Relaxed surfaces of Gd2W3O12 (C2/c)

Miller indices refer to the conventional cell with roughly a = 7.7 Å, b = 11.4 Å, c = 11.4 Å, beta = 109.4°. A slab's termination, or an adsorbate's site, needn't be the most stable one. Unless it was free, the lattice is the bulk crystal's, which may come from another functional.

A (010) slab (8 Gd, 48 O and 12 W atoms, net moment 56 μB), relaxed in r2SCAN with the first 26 atoms held:
68
Lattice="7.6698 0 0 -3.7878 10.7617 0 0 0 26.0487" pbc="T T F"
O 2.631 0.445 9.471
O 3.145 4.936 9.471
W 0.919 0.556 10.144
W 4.857 4.825 10.144
Gd 4.75 1.004 10.325
Gd 1.026 4.377 10.325
W 0.994 8.071 10.421
O 0.96 2.137 10.975
O 4.816 3.244 10.975
O 0.548 6.554 11.306
O 1.44 9.588 11.306
O 5.147 6.013 11.391
O -3.158 10.129 11.391
O 3.206 0.632 12.157
O 6.277 1.173 12.243
O -0.501 4.207 12.243
O 2.57 4.748 12.157
O 2.901 7.517 12.574
O -0.913 8.625 12.574
W -0.947 2.69 13.128
Gd -0.979 6.384 13.224
Gd 2.967 9.758 13.224
W 2.86 5.937 13.405
W -0.871 10.206 13.405
O 4.572 5.826 14.078
O -2.584 10.317 14.078
O 6.876 0.455 6.373
O -1.1 4.925 6.373
O 2.76 1.156 6.575
O 3.016 4.225 6.575
O -0.875 7.625 6.86
O 2.864 8.518 6.86
W 2.888 2.69 7.493
Gd 2.896 6.335 7.605
Gd -0.908 9.808 7.605
W -0.936 6.013 7.665
W 2.924 10.13 7.665
O 0.808 5.834 8.295
O 1.18 10.309 8.295
O 4.994 6.198 8.422
O -3.005 9.945 8.422
O 4.336 2.528 8.514
O 1.44 2.853 8.514
O 6.894 0.747 9.359
O -1.118 4.634 9.359
O 2.404 7.76 9.416
O -0.416 8.383 9.416
O 0.463 2.379 14.133
O 5.313 3.002 14.133
O 1.165 6.127 14.19
O 0.823 10.015 14.19
O -1.392 7.909 15.035
O 3.381 8.233 15.035
O 3.053 0.816 15.127
O 2.723 4.564 15.127
O 6.537 0.453 15.254
O -0.761 4.928 15.254
W 4.793 0.632 15.883
Gd 0.955 0.954 15.944
Gd 4.821 4.427 15.944
W 0.983 4.749 15.883
W -2.841 8.071 16.056
O 4.853 2.244 16.688
O 0.923 3.137 16.689
O 4.701 6.537 16.974
O -2.713 9.605 16.974
O 1.147 5.837 17.175
O 0.841 10.306 17.176

A (010) slab with H added as an adsorbate (8 Gd, 1 H, 48 O and 12 W atoms, net moment 57 μB), relaxed in r2SCAN with the first 23 atoms held:
69
Lattice="7.6698 0 0 -3.7878 10.7617 0 0 0 26.0487" pbc="T T F"
O 6.876 0.455 6.373
O -1.1 4.925 6.373
O 2.76 1.156 6.574
O 3.016 4.225 6.574
O -0.875 7.625 6.86
O 2.864 8.518 6.86
W 2.888 2.69 7.493
Gd 2.896 6.335 7.605
Gd -0.908 9.808 7.605
W -0.936 6.013 7.665
W 2.924 10.13 7.665
O 0.808 5.834 8.295
O 1.18 10.309 8.294
O 4.994 6.198 8.422
O -3.005 9.945 8.422
O 4.336 2.528 8.514
O 1.44 2.853 8.514
O 6.894 0.747 9.359
O -1.118 4.634 9.359
O 2.404 7.76 9.416
O -0.416 8.383 9.416
O 2.631 0.445 9.471
O 3.145 4.936 9.471
W 0.902 0.563 10.133
W 4.873 4.815 10.129
Gd 4.743 1.017 10.302
Gd 1.03 4.363 10.309
W 0.995 8.068 10.433
O 0.889 2.118 11.03
O 4.877 3.265 11.034
O 5.137 6.041 11.334
O 0.517 6.533 11.267
O 1.406 9.612 11.282
O -3.156 10.104 11.343
O 3.195 0.609 12.18
O 6.242 1.127 12.189
O -0.479 4.246 12.19
O 2.541 4.82 12.232
O 2.786 7.551 12.416
O -0.875 8.604 12.549
W 6.711 2.685 12.987
Gd -0.971 6.386 13.179
Gd 2.937 9.72 13.207
W 2.81 6.069 13.423
W -0.854 10.169 13.416
O 0.416 2.341 14.027
O 5.327 3.017 14.021
O 4.578 5.936 13.993
O -2.607 10.235 14.017
O 1.112 6.232 14.208
O 0.836 9.972 14.209
O 3.18 8.111 14.977
O 3.039 0.769 15.102
O 2.701 4.683 15.133
O 6.518 0.435 15.238
O -0.773 4.935 15.177
O -1.125 8.004 15.222
Gd 4.811 4.41 15.839
W 4.785 0.6 15.867
Gd 0.928 0.968 15.867
W 0.947 4.804 15.858
H -0.38 7.988 15.852
W 4.701 8.059 15.965
O 4.828 2.229 16.631
O 0.909 3.174 16.619
O 4.75 6.465 16.814
O -2.831 9.651 16.808
O 1.019 5.894 17.162
O 0.829 10.275 17.164

A (010) slab with H added as an adsorbate (8 Gd, 1 H, 48 O and 12 W atoms, net moment 57 μB), relaxed in r2SCAN with the first 23 atoms held:
69
Lattice="7.6698 0 0 -3.7878 10.7617 0 0 0 26.0487" pbc="T T F"
O 6.876 0.455 6.373
O -1.1 4.925 6.373
O 2.76 1.156 6.574
O 3.016 4.225 6.574
O -0.875 7.625 6.86
O 2.864 8.518 6.86
W 2.888 2.69 7.493
Gd 2.896 6.335 7.605
Gd -0.908 9.808 7.605
W -0.936 6.013 7.665
W 2.924 10.13 7.665
O 0.808 5.834 8.295
O 1.18 10.309 8.294
O 4.994 6.198 8.422
O -3.005 9.945 8.422
O 4.336 2.528 8.514
O 1.44 2.853 8.514
O 6.894 0.747 9.359
O -1.118 4.634 9.359
O 2.404 7.76 9.416
O -0.416 8.383 9.416
O 2.631 0.445 9.471
O 3.145 4.936 9.471
W 0.899 0.56 10.131
W 4.875 4.819 10.129
Gd 4.733 1.009 10.302
Gd 1.04 4.366 10.303
W 0.995 8.073 10.437
O 0.891 2.113 11.031
O 4.893 3.266 11.035
O 0.541 6.504 11.234
O 1.437 9.641 11.238
O 5.135 6.035 11.347
O -3.159 10.105 11.344
O 6.206 1.137 12.174
O -0.455 4.25 12.16
O 3.178 0.542 12.277
O 2.613 4.853 12.267
O 2.741 7.571 12.356
O -0.786 8.59 12.353
W 6.682 2.705 12.944
Gd -0.924 6.417 13.143
Gd 2.903 9.731 13.171
W 2.825 6.134 13.431
W -0.861 10.02 13.431
O 0.383 2.317 13.983
O 5.305 3.088 13.967
O -2.637 10.136 14.033
O 4.617 6.146 14.071
O 1.132 6.235 14.195
O 0.827 9.915 14.219
O -1.19 8.033 14.883
O 3.151 8.11 14.898
O 2.755 4.728 15.125
O 6.504 0.4 15.229
O 3.016 0.68 15.164
O -0.734 4.922 15.158
W 4.814 7.901 15.623
Gd 0.909 1.004 15.767
Gd 4.851 4.407 15.837
W 0.988 4.815 15.837
W 4.772 0.553 15.882
O 0.961 3.151 16.546
O 4.842 2.209 16.586
O 4.807 6.454 16.745
O -2.819 9.523 16.785
O 1.056 5.833 17.194
O 0.874 10.296 17.24
H -2.76 9.303 17.723

A (010) slab with H added as an adsorbate (8 Gd, 1 H, 48 O and 12 W atoms, net moment 57 μB), relaxed in r2SCAN with the first 23 atoms held:
69
Lattice="7.6698 0 0 -3.7878 10.7617 0 0 0 26.0487" pbc="T T F"
O 6.876 0.455 6.373
O -1.1 4.925 6.373
O 2.76 1.156 6.574
O 3.016 4.225 6.574
O -0.875 7.625 6.86
O 2.864 8.518 6.86
W 2.888 2.69 7.493
Gd 2.896 6.335 7.605
Gd -0.908 9.808 7.605
W -0.936 6.013 7.665
W 2.924 10.13 7.665
O 0.808 5.834 8.295
O 1.18 10.309 8.294
O 4.994 6.198 8.422
O -3.005 9.945 8.422
O 4.336 2.528 8.514
O 1.44 2.853 8.514
O 6.894 0.747 9.359
O -1.118 4.634 9.359
O 2.404 7.76 9.416
O -0.416 8.383 9.416
O 2.631 0.445 9.471
O 3.145 4.936 9.471
W 0.906 0.565 10.124
W 4.872 4.819 10.13
Gd 4.753 1.026 10.307
Gd 1.027 4.354 10.305
W 0.993 8.069 10.436
O 0.925 2.11 11.033
O 4.845 3.271 11.029
O 5.139 6.045 11.338
O 0.543 6.517 11.262
O 1.461 9.615 11.261
O -3.138 10.092 11.323
O 3.294 0.605 12.237
O 6.282 1.156 12.201
O -0.514 4.224 12.211
O 2.532 4.761 12.224
O 2.813 7.501 12.448
O -0.783 8.611 12.456
W -0.92 2.679 13.059
Gd -0.954 6.413 13.178
Gd 2.965 9.737 13.165
W 2.831 5.999 13.412
W -0.839 10.131 13.418
O -2.599 10.291 13.928
O 0.524 2.419 14.033
O 4.599 5.829 13.978
O 5.381 2.983 14.133
O 1.149 6.191 14.221
O 0.864 9.818 14.256
O -1.388 8.004 14.934
O 3.366 8.133 14.933
O 6.609 0.457 15.099
O 3.071 0.645 15.132
O 2.732 4.652 15.16
O -0.754 4.984 15.247
W 4.853 0.302 15.844
Gd 0.958 0.979 15.811
Gd 4.845 4.425 15.843
W 0.978 4.795 15.89
W 4.823 8.067 15.964
O 0.92 3.152 16.633
O 4.923 2.213 16.752
O 4.767 6.54 16.894
O -2.786 9.594 16.883
O 1.111 5.839 17.223
O 1.018 10.137 17.259
H 4.873 2.063 17.702

A (010) slab with H added as an adsorbate (8 Gd, 1 H, 48 O and 12 W atoms, net moment 57 μB), relaxed in r2SCAN with the first 23 atoms held:
69
Lattice="7.6698 0 0 -3.7878 10.7617 0 0 0 26.0487" pbc="T T F"
O 6.876 0.455 6.373
O -1.1 4.925 6.373
O 2.76 1.156 6.574
O 3.016 4.225 6.574
O -0.875 7.625 6.86
O 2.864 8.518 6.86
W 2.888 2.69 7.493
Gd 2.896 6.335 7.605
Gd -0.908 9.808 7.605
W -0.936 6.013 7.665
W 2.924 10.13 7.665
O 0.808 5.834 8.295
O 1.18 10.309 8.294
O 4.994 6.198 8.422
O -3.005 9.945 8.422
O 4.336 2.528 8.514
O 1.44 2.853 8.514
O 6.894 0.747 9.359
O -1.118 4.634 9.359
O 2.404 7.76 9.416
O -0.416 8.383 9.416
O 2.631 0.445 9.471
O 3.145 4.936 9.471
W 0.903 0.566 10.129
W 4.873 4.816 10.128
Gd 4.748 1.02 10.31
Gd 1.029 4.362 10.304
W 0.994 8.072 10.434
O 0.899 2.118 11.032
O 4.874 3.268 11.037
O 5.136 6.045 11.33
O 0.553 6.524 11.267
O 1.459 9.611 11.267
O -3.151 10.109 11.342
O 3.264 0.585 12.209
O 6.256 1.142 12.205
O -0.487 4.253 12.194
O 2.546 4.774 12.222
O -0.849 8.607 12.4
O 2.822 7.523 12.464
W -0.937 2.696 13.007
Gd -0.958 6.414 13.172
Gd 2.949 9.743 13.19
W 2.84 6.009 13.416
W -0.822 10.097 13.393
O 0.465 2.381 14.021
O 4.603 5.855 13.977
O -2.577 10.279 14.001
O 5.373 3.011 14.085
O 1.145 6.212 14.214
O 0.826 9.847 14.202
O -1.348 8.008 14.935
O 3.365 8.166 14.952
O 3.088 0.819 15.094
O 6.562 0.473 15.214
O 2.738 4.703 15.162
O -0.758 4.994 15.234
W 4.834 0.703 15.809
Gd 0.991 1.013 15.823
Gd 4.846 4.43 15.878
W 0.973 4.843 15.881
W -2.823 8.104 15.953
O 0.934 3.193 16.605
H 0.676 9.139 16.554
O 4.853 2.298 16.688
O 4.784 6.596 16.898
O -2.741 9.626 16.88
O 0.812 10.006 16.971
O 1.082 5.902 17.207

A (010) slab (8 Gd, 48 O and 12 W atoms, net moment 56 μB), relaxed in r2SCAN with the first 23 atoms held:
68
Lattice="7.6698 0 0 -3.7878 10.7617 0 0 0 26.0487" pbc="T T F"
O 6.876 0.455 6.373
O -1.1 4.925 6.373
O 2.76 1.156 6.574
O 3.016 4.225 6.574
O -0.875 7.625 6.86
O 2.864 8.518 6.86
W 2.888 2.69 7.493
Gd 2.896 6.335 7.605
Gd -0.908 9.808 7.605
W -0.936 6.013 7.665
W 2.924 10.13 7.665
O 0.808 5.834 8.295
O 1.18 10.309 8.294
O 4.994 6.198 8.422
O -3.005 9.945 8.422
O 4.336 2.528 8.514
O 1.44 2.853 8.514
O 6.894 0.747 9.359
O -1.118 4.634 9.359
O 2.404 7.76 9.416
O -0.416 8.383 9.416
O 2.631 0.445 9.471
O 3.145 4.936 9.471
W 0.902 0.562 10.129
W 4.874 4.818 10.129
Gd 4.748 1.019 10.307
Gd 1.029 4.362 10.306
W 0.994 8.071 10.434
O 0.893 2.113 11.036
O 4.882 3.268 11.035
O 5.14 6.046 11.332
O 0.541 6.528 11.267
O 1.448 9.614 11.267
O -3.151 10.096 11.331
O 3.234 0.605 12.222
O 6.248 1.131 12.195
O -0.47 4.25 12.195
O 2.542 4.774 12.221
O 2.811 7.516 12.448
O -0.821 8.624 12.447
W -0.945 2.69 12.991
Gd -0.956 6.412 13.186
Gd 2.945 9.73 13.185
W 2.834 6.011 13.415
W -0.846 10.13 13.415
O 0.427 2.353 14.036
O 5.351 3.029 14.035
O 4.599 5.843 13.974
O -2.611 10.299 13.971
O 1.146 6.204 14.218
O 0.844 9.936 14.218
O -1.378 8.012 14.928
O 3.365 8.131 14.93
O 6.537 0.399 15.234
O 3.044 0.702 15.154
O 2.731 4.67 15.15
O -0.76 4.982 15.235
Gd 0.935 0.974 15.849
Gd 4.842 4.406 15.849
W 4.804 0.568 15.882
W 0.973 4.809 15.881
W -2.841 8.07 15.957
O 4.855 2.221 16.6
O 0.92 3.156 16.601
O 4.774 6.548 16.883
O -2.785 9.593 16.883
O 1.097 5.844 17.22
O 0.898 10.293 17.22
